Relaxed point defects in Bi2Sn2O7 (Fd-3m)

Each is one defect in a periodic cell, named by the atoms that it adds and removes. Nearby atoms may have rearranged, and its site needn't be the most stable one. Unless it was free, the lattice is the bulk crystal's, which may come from another functional.

One interstitial Sn atom (Bi16O56Sn17, charge +3, atomic moments summing to 0.9 μB), loosely relaxed in r2SCAN:
89
Lattice="0 10.6253 0 -10.6253 0 0 0 0 10.6253" pbc="T T T"
Sn -0.044 5.235 0.035
Bi -5.432 5.277 0.138
Bi -0.114 10.524 0.178
O -1.402 3.852 0.742
O -6.722 9.338 0.829
O -2.014 1.21 1.16
O -7.075 6.631 1.233
O -9.326 8.854 1.243
O -3.95 3.295 1.308
O -9.257 4.461 1.347
O -4.017 9.67 1.251
O -6.202 1.246 1.363
O -9.254 1.368 1.369
O -0.801 6.521 1.436
O -3.982 6.694 1.386
O -1.278 9.261 1.718
O -6.548 4.08 1.774
Bi -7.772 0.006 2.49
Sn -2.375 2.691 2.607
Sn -7.914 5.392 2.626
Sn -10.557 7.966 2.602
Sn -2.709 10.387 2.618
Sn -5.435 2.629 2.653
Bi -2.483 5.736 2.737
Bi -10.088 2.784 2.831
Bi -5.326 7.902 2.806
O -3.886 1.356 3.264
O -9.223 6.702 3.486
O -1.324 0.766 3.755
O -8.613 3.98 3.947
O -6.541 6.189 3.905
O -1.375 7.263 3.916
O -6.673 1.74 3.976
O -4.503 3.845 4.031
O -3.612 9.219 3.969
O -9.798 9.27 3.987
O -1.257 4.098 4.093
O -6.655 9.329 4.062
O -3.96 6.645 4.437
O -9.327 1.435 4.484
Sn -0.05 0.055 5.198
Sn -5.304 5.284 5.245
Bi -8.238 8.163 5.24
Sn -7.901 2.637 5.368
Sn -2.67 7.999 5.356
Bi -5.392 10.54 5.471
Bi -2.77 2.894 5.614
Bi -0.023 5.3 5.562
O -1.408 9.417 6.079
O -6.651 4.031 6.167
O -9.277 9.855 6.5
O -7.069 1.294 6.644
O -0.87 1.338 6.588
O -9.339 3.534 6.573
O -3.898 4.548 6.56
O -1.775 6.622 6.594
O -4.033 8.838 6.616
O -3.967 1.385 6.718
O -6.09 6.551 6.671
O -9.271 6.688 6.73
O -1.317 4.026 7.133
O -6.615 9.329 7.074
Bi -2.422 0.013 7.779
Bi -7.686 5.401 7.813
Sn -10.6 2.64 7.922
Sn -5.336 7.97 7.935
Sn -8.011 10.591 7.927
Sn -2.678 5.385 7.994
Bi -5.381 2.489 8.136
Bi -10.545 7.825 8.257
O -9.235 1.378 8.748
O -3.949 6.73 8.797
O -1.365 1.735 9.127
O -3.582 3.983 9.168
O -6.68 7.094 9.232
O -8.842 9.235 9.207
O -6.669 0.824 9.263
O -1.287 6.128 9.285
O -4.543 9.23 9.338
O -9.829 3.886 9.362
O -6.656 4.024 9.36
O -1.322 9.328 9.354
O -4.12 1.342 9.683
O -9.393 6.667 9.852
Sn -2.697 2.627 10.337
Bi -8.181 2.664 10.393
Bi -2.932 8.057 10.463
Sn -7.972 7.97 10.581
Sn -5.346 10.611 10.612

O in place of one Bi atom (Bi15O57Sn16, charge +1), loosely relaxed in r2SCAN:
88
Lattice="0 10.6253 0 -10.6253 0 0 0 0 10.6253" pbc="T T T"
Sn -0.002 5.289 0.027
Sn -7.932 7.929 -0.001
Sn -5.316 10.614 0.001
Bi -7.778 2.574 0.231
Bi -2.331 7.976 0.242
O -10.159 0.45 0.788
O -1.251 3.89 0.858
O -6.592 9.263 0.89
O -6.06 1.424 1.237
O -3.829 6.755 1.199
O -3.997 3.615 1.347
O -9.266 4.492 1.304
O -0.821 6.693 1.281
O -3.987 9.739 1.307
O -7.004 6.661 1.377
O -2.05 1.488 1.455
O -9.13 8.609 1.524
O -6.741 3.85 1.842
O -1.489 9.088 1.998
Bi -0.33 2.499 2.417
Bi -5.425 8.013 2.464
Sn -7.939 5.301 2.635
Sn -5.276 2.668 2.674
Sn -0.005 7.896 2.741
Bi -8.266 10.382 2.695
Sn -2.687 10.592 2.663
Bi -2.826 5.312 2.829
O -4.039 1.254 3.536
O -9.349 6.526 3.543
O -1.235 3.844 3.845
O -1.25 0.839 3.864
O -4.436 4.053 3.93
O -9.774 9.341 3.928
O -6.749 9.375 3.852
O -6.641 6.157 4
O -1.338 7.012 4.026
O -3.557 9.342 4.044
O -6.524 1.833 4.059
O -8.748 4.037 4.053
O -3.923 6.567 4.45
O -9.167 1.224 4.499
Bi -5.178 0.054 5.128
Bi -10.39 5.207 5.118
Sn -10.618 0.045 5.283
Sn -7.932 2.635 5.295
Sn -5.311 5.306 5.323
Sn -2.678 7.954 5.312
Bi -2.544 2.751 5.549
Bi -7.739 7.912 5.505
O -1.211 9.217 6.023
O -6.546 3.911 6.188
O -0.898 1.394 6.539
O -9.298 3.542 6.587
O -3.927 4.483 6.609
O -6.136 6.723 6.557
O -3.993 8.826 6.6
O -7.075 1.366 6.717
O -9.394 6.766 6.729
O -9.377 9.783 6.689
O -3.917 1.304 6.784
O -1.806 6.786 6.774
O -1.37 3.981 7.042
O -6.725 9.252 7.073
Bi -0.109 8.149 7.699
Bi -5.569 2.636 7.84
Sn -0.005 2.661 7.925
Sn -5.288 8.019 7.939
Sn -7.993 0.001 8
Sn -2.624 5.357 7.97
Bi -8.242 5.289 8.202
Bi -2.773 0.216 8.259
O -9.22 1.462 8.657
O -4.051 6.612 8.763
O -1.537 2.001 9.111
O -9.87 4.096 9.168
O -8.656 9.166 9.228
O -4.511 9.434 9.183
O -3.568 4.103 9.337
O -6.565 7.102 9.312
O -6.674 0.884 9.351
O -1.387 6.119 9.406
O -6.811 3.875 9.46
O -3.947 1.3 9.794
O -9.197 6.53 9.83
O -0.844 10.017 9.962
O -10.297 10.595 10.217
Bi -5.137 5.446 10.392
Sn -2.724 2.746 10.606

O in place of one Bi atom (Bi15O57Sn16, charge -1), loosely relaxed in r2SCAN:
88
Lattice="0 10.6253 0 -10.6253 0 0 0 0 10.6253" pbc="T T T"
Sn -7.989 7.952 0.016
Bi -2.481 8.08 0.226
O -0.757 0.407 0.406
O -1.377 3.964 0.778
O -6.716 9.341 0.833
O -1.85 1.128 1.126
O -7.106 6.586 1.249
O -6.075 1.31 1.255
O -9.378 4.478 1.348
O -0.843 6.614 1.329
O -3.859 6.721 1.281
O -3.974 9.701 1.292
O -9.062 1.38 1.407
O -3.865 3.413 1.392
O -9.225 8.725 1.449
O -6.572 4.001 1.757
O -1.544 9.006 2.054
Bi -2.653 5.07 2.472
Bi -8.022 10.396 2.473
Sn -5.354 2.632 2.629
Sn -7.926 5.269 2.576
Bi -10.268 2.71 2.701
Sn -10.605 7.885 2.712
Sn -2.698 10.535 2.674
Bi -5.169 7.913 2.802
O -3.862 1.399 3.399
O -9.213 6.602 3.515
O -8.705 3.831 3.828
O -1.38 0.784 3.965
O -6.562 1.758 4.001
O -4.445 3.974 3.955
O -1.311 3.984 3.992
O -6.663 6.128 3.971
O -9.752 9.252 4.008
O -3.645 9.256 3.955
O -1.288 7.069 4.084
O -6.625 9.144 4.111
O -4.049 6.676 4.413
O -9.369 1.35 4.482
Bi -2.632 2.457 5.079
Bi -7.984 7.771 5.203
Sn -7.917 2.585 5.265
Sn -5.305 5.292 5.287
Sn -2.697 8 5.303
Sn -0.021 10.576 5.299
Bi -0.34 5.458 5.455
Bi -5.443 10.489 5.516
O -6.642 3.963 6.134
O -1.391 9.31 6.092
O -4.11 8.768 6.548
O -7.108 1.251 6.585
O -0.848 1.334 6.601
O -9.209 3.518 6.606
O -6.232 6.63 6.587
O -1.98 6.553 6.552
O -3.871 1.288 6.721
O -4.047 4.424 6.67
O -9.411 9.789 6.741
O -9.543 6.841 6.852
O -1.283 4.084 7.072
O -6.65 9.327 7.096
Sn -7.999 0.023 7.949
Sn -10.604 2.699 7.886
Bi -5.192 2.836 7.874
Bi -8.088 5.172 7.86
Sn -5.343 7.948 7.941
Sn -2.693 5.303 7.999
Bi -2.515 0.227 8.104
Bi -10.421 8.213 8.187
O -9.212 1.461 8.732
O -4.117 6.544 8.752
O -1.544 2.052 9.006
O -3.649 3.957 9.249
O -9.756 4.051 9.211
O -6.638 4.096 9.171
O -8.697 9.176 9.175
O -6.716 0.809 9.341
O -1.404 6.103 9.323
O -6.641 7.101 9.323
O -4.511 9.263 9.262
O -3.962 1.275 9.707
O -9.392 6.727 9.781
O -1.31 10.113 10.115
Bi -7.939 2.412 10.456
Sn -2.703 2.678 10.53
Bi -5.438 5.517 10.478
Sn -0.024 5.304 10.578
Sn -5.297 10.57 10.579

O in place of one Bi atom (Bi15O57Sn16, charge -3), relaxed in r2SCAN:
88
Lattice="0 10.6253 0 -10.6253 0 0 0 0 10.6253" pbc="T T T"
Bi -5.444 5.342 0.092
Bi -2.43 7.936 0.059
O -1.301 3.894 0.717
O -6.632 9.236 0.837
O -9.544 1.07 1.081
O -6.078 1.409 1.162
O -0.893 6.667 1.229
O -4.008 3.566 1.275
O -7.128 6.562 1.264
O -2.028 1.447 1.431
O -9.449 4.541 1.392
O -4.038 6.669 1.381
O -9.197 8.581 1.441
O -4.07 9.747 1.37
O -6.603 4.052 1.826
O -1.485 9.156 1.856
O -8.654 1.954 1.978
Bi -0.223 2.68 2.324
Sn -5.326 2.648 2.59
Sn -8.015 5.283 2.635
Sn -0.071 7.906 2.634
Bi -5.258 8.17 2.574
Bi -8.292 10.367 2.659
Sn -2.682 10.598 2.65
Bi -2.869 5.327 2.819
O -4.076 1.26 3.489
O -9.392 6.571 3.529
O -4.469 4.029 3.897
O -1.28 3.967 3.89
O -3.55 9.229 3.95
O -9.89 9.318 3.879
O -1.397 0.82 4.011
O -6.548 1.877 4.049
O -6.724 6.165 4.014
O -1.382 7.057 3.967
O -6.698 9.382 3.966
O -8.796 4.039 4.071
O -3.98 6.572 4.443
O -9.23 1.184 4.561
Bi -5.384 0.218 5.205
Bi -10.513 5.331 5.168
Sn -8.004 2.617 5.308
Sn -5.361 5.276 5.265
Sn -2.678 7.947 5.342
Sn -0.032 10.589 5.286
Bi -2.422 2.553 5.381
Bi -7.72 7.841 5.425
O -1.292 9.242 6.129
O -6.618 3.927 6.173
O -7.07 1.257 6.583
O -3.96 1.422 6.604
O -0.861 1.357 6.553
O -9.321 3.53 6.633
O -4.059 4.465 6.64
O -9.23 6.617 6.618
O -1.833 6.588 6.598
O -6.142 6.671 6.556
O -3.978 8.776 6.648
O -9.378 9.735 6.658
O -1.401 3.918 7.074
O -6.681 9.201 7.089
Bi -5.218 2.878 7.822
Sn -2.662 5.33 7.94
Sn -7.979 10.573 7.905
Sn -0.033 2.624 7.954
Sn -5.272 7.938 7.967
Bi -10.544 8.195 7.954
Bi -8.181 5.221 8.088
Bi -2.702 0.027 8.189
O -9.169 1.429 8.608
O -4.013 6.588 8.793
O -1.467 1.838 9.157
O -3.56 3.926 9.195
O -9.819 4.017 9.219
O -8.768 9.151 9.157
O -6.722 0.725 9.321
O -6.692 3.922 9.346
O -1.38 6.129 9.322
O -6.62 7.073 9.285
O -4.475 9.32 9.258
O -1.334 9.285 9.289
O -3.968 1.229 9.743
O -9.271 6.562 9.728
Bi -7.905 2.322 10.436
Sn -2.723 2.637 10.564
Sn -0.025 5.307 10.59
Sn -7.977 7.932 10.582
Sn -5.331 10.577 10.604

O in place of one Bi atom (Bi15O57Sn16, charge -5), loosely relaxed in r2SCAN:
88
Lattice="0 10.6253 0 -10.6253 0 0 0 0 10.6253" pbc="T T T"
Sn -2.713 2.689 0.029
O -2.865 10.507 0.006
Sn -5.103 10.606 0.023
Bi -2.354 8.307 0.177
O -6.501 9.175 0.748
O -1.293 4.004 0.78
O -6.066 1.343 1.234
O -4.009 6.672 1.234
O -0.766 6.808 1.191
O -7.158 6.606 1.339
O -9.259 1.344 1.378
O -4.021 3.572 1.353
O -9.429 4.55 1.378
O -9.118 8.752 1.445
O -1.933 1.674 1.632
O -6.741 3.896 1.842
O -4.302 9.783 1.787
O -1.431 9.242 1.975
Bi -0.07 2.788 2.376
Bi -5.494 8.002 2.415
Sn -10.567 7.966 2.631
Sn -2.673 0.081 2.66
Sn -5.362 2.648 2.659
Sn -7.99 5.255 2.652
Bi -2.935 5.272 2.727
Bi -8.215 10.597 2.764
O -9.315 6.602 3.533
O -3.999 1.385 3.589
O -1.405 4.004 3.923
O -4.516 4.091 3.877
O -9.803 9.365 3.911
O -6.666 1.804 3.957
O -8.853 3.976 4.019
O -6.709 6.126 4.043
O -1.26 7.101 3.968
O -6.611 9.241 3.987
O -1.349 0.849 4.084
O -3.358 9.439 4.164
O -3.915 6.595 4.442
O -9.228 1.219 4.53
Bi -0.033 5.405 5.178
Sn -7.951 2.634 5.29
Sn -5.29 5.315 5.314
Bi -7.759 7.81 5.344
Sn -2.593 7.949 5.316
Bi -5.063 10.463 5.286
Sn 0 10.581 5.345
Bi -2.425 2.476 5.383
O -6.617 3.979 6.109
O -1.195 9.167 6.174
O -1.793 6.523 6.516
O -4.043 8.705 6.538
O -3.877 1.25 6.628
O -0.775 1.352 6.628
O -3.995 4.445 6.649
O -9.205 6.498 6.558
O -6.169 6.682 6.562
O -7.061 1.374 6.695
O -9.227 3.479 6.688
O -9.298 9.792 6.671
O -6.645 9.271 7.042
O -1.308 3.918 7.102
Bi -5.315 2.646 7.791
Sn -2.593 5.31 7.925
Sn -5.326 7.97 7.94
Sn -10.583 2.632 8.005
Bi -8.133 5.116 8.016
Bi -10.426 8.099 7.983
Sn -7.932 10.615 7.95
Bi -2.53 0.11 8.504
O -4.048 6.563 8.682
O -9.163 1.404 8.758
O -8.674 9.125 9.13
O -6.6 3.877 9.23
O -1.257 6.176 9.187
O -4.528 9.339 9.172
O -1.424 1.937 9.258
O -9.778 4.038 9.253
O -6.572 7.061 9.305
O -1.043 9.241 9.3
O -6.67 0.712 9.395
O -3.435 4.138 9.374
O -4.204 1.642 9.627
O -9.227 6.594 9.742
Bi -5.161 5.405 10.364
Bi -7.815 2.318 10.583
Sn -0.019 5.374 10.574
Sn -7.945 7.944 10.601

O in place of one Bi atom (Bi15O57Sn16, charge -2, atomic moments summing to 0.8 μB), loosely relaxed in r2SCAN:
88
Lattice="0 10.6253 0 -10.6253 0 0 0 0 10.6253" pbc="T T T"
Sn -2.675 2.66 0.027
Sn -7.982 7.938 -0.001
Bi -2.337 7.963 0.198
O -1.354 4.005 0.824
O -6.683 9.288 0.851
O -6.107 1.358 1.228
O -7.139 6.529 1.229
O -0.792 6.717 1.245
O -9.414 4.456 1.335
O -3.826 6.748 1.279
O -9.126 1.395 1.417
O -1.898 1.443 1.433
O -3.965 3.516 1.394
O -4.049 9.756 1.363
O -9.191 8.683 1.457
O -6.661 3.938 1.798
O -1.52 9.082 1.986
Bi -10.49 2.726 2.523
Sn -2.671 0.03 2.606
Bi -2.856 5.084 2.648
Sn -7.988 5.249 2.594
Bi -8.173 10.396 2.568
Sn -5.37 2.62 2.658
Sn -10.624 7.918 2.708
Bi -5.094 8.118 2.678
O -3.968 1.359 3.523
O -9.259 6.61 3.505
O -8.817 3.86 3.851
O -4.497 4.043 3.917
O -9.797 9.335 3.924
O -3.555 9.263 3.911
O -6.605 1.764 4.02
O -1.394 3.951 4.027
O -6.738 6.098 4.018
O -1.431 0.772 4.061
O -1.294 7.055 4.05
O -6.603 9.203 4.072
O -4.028 6.652 4.396
O -9.345 1.294 4.476
Bi -2.549 2.377 5.212
Bi -7.854 7.696 5.205
Sn -7.995 2.626 5.253
Sn -5.324 5.321 5.29
Sn -2.685 7.981 5.292
Sn -0.015 10.59 5.3
Bi -0.313 5.404 5.411
Bi -5.471 10.614 5.453
O -6.604 3.928 6.108
O -1.262 9.194 6.095
O -1.959 6.512 6.541
O -6.203 6.704 6.541
O -7.118 1.276 6.572
O -0.869 1.344 6.577
O -9.262 3.525 6.628
O -4.039 8.787 6.555
O -4.084 4.461 6.692
O -9.391 9.821 6.729
O -3.926 1.298 6.808
O -9.477 6.794 6.765
O -1.309 4.037 7.094
O -6.62 9.359 7.079
Bi -5.282 2.927 7.83
Sn -0.006 2.635 7.923
Sn -5.308 7.987 7.922
Sn -7.969 0.03 7.961
Bi -8.251 5.214 8.03
Sn -2.691 5.283 8.01
Bi -10.442 8.292 7.986
Bi -2.689 0.199 8.259
O -9.163 1.483 8.704
O -4.101 6.561 8.743
O -1.545 1.988 9.084
O -8.681 9.128 9.123
O -9.834 4.059 9.194
O -6.661 4.122 9.236
O -4.507 9.347 9.219
O -3.613 3.933 9.283
O -6.587 7.139 9.321
O -6.706 0.804 9.362
O -1.432 6.131 9.356
O -3.92 1.224 9.839
O -9.29 6.595 9.75
O -0.914 9.779 9.788
Bi -5.424 5.521 10.49
Bi -7.853 2.399 10.566
Sn -0.04 5.306 10.586
Sn -5.335 10.56 10.61
O -0.19 10.592 10.576

O in place of one Bi atom (Bi15O57Sn16, charge -4, atomic moments summing to 0.9 μB), loosely relaxed in r2SCAN:
88
Lattice="0 10.6253 0 -10.6253 0 0 0 0 10.6253" pbc="T T T"
Sn -5.274 0.002 0.006
Sn -2.697 2.687 0.033
Bi -2.34 8.205 0.181
O -1.273 3.971 0.789
O -6.552 9.208 0.784
O -0.745 6.787 1.201
O -6.161 1.353 1.254
O -4.026 3.565 1.346
O -4.016 6.669 1.254
O -9.308 1.348 1.359
O -9.409 4.531 1.382
O -7.137 6.665 1.386
O -9.156 8.752 1.432
O -4.132 9.809 1.505
O -1.969 1.651 1.635
O -6.714 3.938 1.843
O -1.475 9.152 2.044
Bi -0.09 2.767 2.391
Bi -5.454 8.042 2.399
Sn -5.376 2.642 2.648
Sn -2.663 0.054 2.675
Sn -7.977 5.266 2.661
Sn -10.568 7.952 2.658
Bi -8.242 10.592 2.732
Bi -2.931 5.255 2.75
O -4.067 1.304 3.543
O -9.303 6.601 3.539
O -4.501 4.065 3.892
O -9.802 9.378 3.903
O -6.661 1.821 3.984
O -8.83 3.996 4.032
O -1.385 4.025 3.951
O -1.25 7.082 4.004
O -6.602 9.28 3.965
O -1.385 0.834 4.092
O -6.68 6.135 4.053
O -3.456 9.379 4.094
O -3.901 6.573 4.444
O -9.244 1.232 4.521
Bi -0.037 5.42 5.184
Bi -5.103 10.527 5.245
Sn -7.97 2.641 5.293
Sn -5.274 5.312 5.321
Sn -2.613 7.952 5.318
Sn -0.009 10.59 5.322
Bi -2.419 2.515 5.423
Bi -7.7 7.814 5.351
O -6.561 3.933 6.128
O -1.2 9.172 6.136
O -1.816 6.534 6.544
O -3.917 1.316 6.626
O -0.784 1.36 6.609
O -9.207 6.576 6.576
O -6.122 6.7 6.568
O -4.019 8.741 6.568
O -7.083 1.387 6.702
O -9.222 3.498 6.697
O -4.006 4.433 6.673
O -9.325 9.803 6.676
O -1.319 3.923 7.076
O -6.641 9.281 7.077
Bi -5.36 2.704 7.742
Sn -2.602 5.297 7.947
Bi -10.415 8.135 7.908
Sn -7.951 10.623 7.949
Sn -10.588 2.64 7.989
Sn -5.292 8.001 7.973
Bi -8.15 5.165 8.071
Bi -2.566 0.116 8.424
O -4.044 6.562 8.714
O -9.192 1.401 8.76
O -8.679 9.113 9.116
O -1.469 1.987 9.182
O -6.633 3.915 9.233
O -1.279 6.115 9.232
O -1.07 9.197 9.23
O -4.493 9.373 9.239
O -9.769 4.029 9.258
O -6.56 7.103 9.334
O -6.718 0.759 9.388
O -3.495 4.077 9.357
O -4.077 1.438 9.776
O -9.202 6.555 9.754
Bi -5.186 5.38 10.383
O -2.292 10.414 10.532
Bi -7.912 2.363 10.58
Sn -0.011 5.353 10.59
Sn -7.972 7.948 10.61

O in place of one Bi atom (Bi15O57Sn16, charge +2, atomic moments summing to 0.9 μB), loosely relaxed in r2SCAN:
88
Lattice="0 10.6253 0 -10.6253 0 0 0 0 10.6253" pbc="T T T"
Sn -5.367 0.035 0.026
Sn -10.606 5.231 0.095
Bi -2.261 7.851 0.107
O -9.789 0.782 0.423
Bi -7.76 2.738 0.366
O -1.255 3.86 0.905
O -6.662 9.273 0.856
O -6.1 1.448 1.303
O -3.88 6.683 1.262
O -0.784 6.667 1.314
O -2.018 1.424 1.427
O -3.962 3.587 1.41
O -9.23 4.451 1.382
O -7.033 6.663 1.374
O -4.122 9.791 1.402
O -9.166 8.632 1.469
O -6.689 3.909 1.933
O -1.457 9.139 1.908
Bi -0.33 2.455 2.434
Bi -5.343 8.087 2.412
Bi -8.256 10.331 2.592
Sn -5.254 2.66 2.719
Sn -7.919 5.352 2.694
Sn -0.029 7.948 2.721
Sn -2.687 10.562 2.656
Bi -2.854 5.285 2.795
O -4.014 1.252 3.566
O -9.338 6.59 3.551
O -6.799 9.345 3.825
O -1.305 0.88 3.895
O -1.172 3.859 3.864
O -9.787 9.397 3.895
O -4.414 4.048 3.97
O -6.619 6.191 4.061
O -1.267 7.04 4.086
O -3.519 9.301 4.056
O -6.475 1.859 4.161
O -8.706 4.131 4.166
O -9.193 1.324 4.454
O -3.85 6.533 4.539
Bi -5.219 0.126 5.124
Bi -10.456 5.298 5.066
Sn -10.594 0.118 5.241
Sn -7.948 2.651 5.349
Sn -5.275 5.299 5.359
Bi -7.644 7.846 5.4
Sn -2.64 7.961 5.359
Bi -2.538 2.712 5.512
O -1.159 9.263 6.028
O -6.546 3.926 6.231
O -0.887 1.437 6.518
O -6.064 6.742 6.564
O -4.018 1.343 6.685
O -3.969 4.466 6.704
O -3.87 8.86 6.722
O -9.368 9.88 6.679
O -7.161 1.385 6.806
O -9.262 3.441 6.753
O -9.417 6.836 6.797
O -1.706 6.839 6.861
O -1.383 4.044 7.023
O -6.653 9.241 7.026
Bi -10.614 8.306 7.624
Bi -5.491 2.71 7.844
Sn -0.129 2.713 7.939
Sn -2.619 5.367 8.009
Sn -5.264 8.017 7.964
Sn -7.899 10.517 7.999
Bi -2.881 0.063 8.211
Bi -8.265 5.198 8.21
O -9.479 1.198 8.83
O -3.996 6.659 8.83
O -1.569 1.998 9.122
O -8.785 9.005 9.06
O -1.207 9.047 9.055
O -4.551 9.455 9.219
O -9.839 3.975 9.267
O -6.551 7.115 9.321
O -6.802 0.814 9.422
O -3.584 4.1 9.363
O -6.841 3.934 9.456
O -1.398 6.04 9.498
O -4.011 1.315 9.804
O -10.234 0.483 9.886
O -9.194 6.437 9.858
Bi -5.163 5.481 10.434
Sn -2.74 2.716 10.616
Sn -7.978 7.894 10.596

O in place of one Sn atom (Bi16O57Sn15, charge +2, atomic moments summing to 1.8 μB), loosely relaxed in r2SCAN:
88
Lattice="0 10.6253 0 -10.6253 0 0 0 0 10.6253" pbc="T T T"
Sn -5.32 0.04 0.055
Bi -2.865 8.123 0.081
Bi -10.43 10.26 0.062
Bi -5.263 5.11 0.154
O -1.29 3.955 0.819
O -6.668 9.25 0.875
O -9.138 4.432 1.16
O -7.064 6.617 1.187
O -0.997 6.609 1.212
O -9.431 8.632 1.198
O -9.348 1.208 1.349
O -3.968 3.53 1.311
O -1.847 1.409 1.449
O -3.983 9.768 1.376
O -6.035 1.319 1.51
O -4.01 6.562 1.466
O -1.369 9.287 1.754
O -6.425 4.181 1.996
Bi -2.506 5.312 2.464
Bi -5.67 7.921 2.527
Bi -0.197 2.325 2.641
Sn -8.008 5.336 2.591
Sn -0.127 7.894 2.616
Sn -2.682 10.614 2.703
Bi -7.721 0.374 2.778
Sn -5.178 2.745 2.774
O -9.734 6.272 3.234
O -3.865 1.4 3.656
O -1.08 0.633 3.819
O -7.15 6.806 3.771
O -1.647 7.13 3.836
O -6.622 1.953 4
O -4.186 4.073 3.989
O -9.73 9.034 4.048
O -8.652 4.119 4.124
O -6.572 9.447 4.106
O -3.493 9.384 4.125
O -1.404 3.622 4.168
O -9.184 1.296 4.492
O -4.434 6.867 4.687
Bi -10.372 5.153 5.118
Bi -8.033 8.193 5.302
Sn -10.533 10.548 5.309
Sn -7.915 2.687 5.418
Bi -2.977 3.143 5.417
O -5.215 6.048 5.447
Sn -2.622 8.017 5.364
Bi -5.05 10.496 5.397
O -1.186 9.184 6.166
O -9.186 6.639 6.33
O -5.983 6.74 6.362
O -3.682 1.543 6.5
O -9.431 3.527 6.542
O -6.762 3.945 6.547
O -9.119 9.783 6.565
O -0.748 1.129 6.725
O -7.02 1.319 6.671
O -1.928 6.634 6.677
O -3.949 8.885 6.68
O -4.067 4.341 6.766
O -1.511 3.83 7.039
O -6.574 9.259 7.122
Sn -0.029 2.632 7.886
Bi -5.488 2.752 7.874
Bi -0.251 7.71 7.9
Sn -7.886 0.001 7.983
Bi -2.424 0.222 8.046
Bi -7.96 5.306 7.969
Sn -2.726 5.254 8.016
Sn -5.228 8.005 8.027
O -9.218 1.4 8.734
O -3.967 6.65 8.831
O -6.742 7.089 9.036
O -1.196 6.007 9.12
O -1.354 1.814 9.229
O -1.351 9.163 9.228
O -9.772 3.915 9.257
O -6.723 3.978 9.332
O -8.784 9.374 9.346
O -6.65 0.839 9.383
O -3.537 4.006 9.402
O -4.524 9.212 9.472
O -9.305 6.611 9.718
O -3.856 1.2 9.861
Bi -8.222 2.641 10.43
Sn -7.953 7.917 10.507
Sn -2.647 2.634 10.614
Sn -10.59 5.297 10.612

O in place of one Sn atom (Bi16O57Sn15, charge +4, atomic moments summing to 1.8 μB), loosely relaxed in r2SCAN:
88
Lattice="0 10.6253 0 -10.6253 0 0 0 0 10.6253" pbc="T T T"
Sn -5.318 0.054 0.041
Bi -5.083 5.274 0.01
Bi -2.714 8.186 0.153
Bi -7.787 2.687 0.395
O -1.264 3.915 0.78
O -6.612 9.229 0.867
O -9.15 4.442 1.169
O -7.002 6.601 1.188
O -0.911 6.607 1.181
O -9.38 1.245 1.318
O -3.985 3.576 1.302
O -9.272 8.673 1.346
O -3.975 9.774 1.338
O -6.089 1.4 1.42
O -1.867 1.401 1.439
O -3.954 6.667 1.521
O -1.402 9.22 1.743
O -6.635 3.982 1.951
Bi -2.481 5.319 2.526
Bi -5.592 7.96 2.542
Bi -0.233 2.344 2.62
Sn -8.011 5.389 2.6
Sn -0.108 7.878 2.608
Sn -5.183 2.739 2.744
Bi -8.241 10.374 2.682
Sn -2.648 10.571 2.68
O -9.692 6.308 3.322
O -3.915 1.314 3.559
O -1.085 0.645 3.799
O -7.048 6.796 3.76
O -1.659 7.118 3.82
O -4.085 4.064 3.927
O -9.712 9.144 3.953
O -3.56 9.354 4.045
O -8.61 4.121 4.128
O -6.641 9.408 4.096
O -1.364 3.734 4.223
O -6.317 2.06 4.286
O -9.119 1.19 4.402
O -4.384 6.803 4.627
Bi -5.131 0.18 5.131
Bi -10.306 5.072 5.197
Sn -2.687 8.04 5.324
Sn -10.546 10.579 5.318
Sn -7.929 2.624 5.356
O -5.202 6.037 5.403
Bi -2.952 3.242 5.489
Bi -7.855 8.146 5.476
O -1.159 9.135 6.072
O -9.587 3.256 6.34
O -5.914 6.772 6.314
O -3.822 1.644 6.459
O -9.122 9.765 6.549
O -0.899 1.125 6.676
O -7.033 1.357 6.722
O -8.962 6.364 6.718
O -1.974 6.672 6.68
O -3.879 8.915 6.732
O -7.042 4.03 6.815
O -4.108 4.399 6.792
O -1.525 3.856 7.079
O -6.659 9.162 7.143
Bi -0.322 7.771 7.799
Sn -0.055 2.568 7.868
Bi -5.576 2.752 7.93
Bi -2.608 0.166 7.964
Sn -2.72 5.296 8.027
Sn -5.189 8.022 8.002
Sn -7.89 10.61 7.985
Bi -8.037 5.294 8.252
O -9.393 1.199 8.727
O -4.048 6.593 8.883
O -9.721 4.053 9.003
O -6.758 6.997 8.984
O -1.205 6.082 9.137
O -1.359 9.242 9.1
O -1.338 1.779 9.269
O -6.657 0.87 9.357
O -3.519 4.047 9.419
O -4.528 9.249 9.434
O -8.753 9.343 9.367
O -6.75 4.118 9.456
O -9.189 6.51 9.731
O -3.919 1.268 9.794
Bi -10.415 10.591 10.311
Sn -2.669 2.627 10.619
Sn -10.601 5.242 10.567
Sn -7.935 7.918 10.558
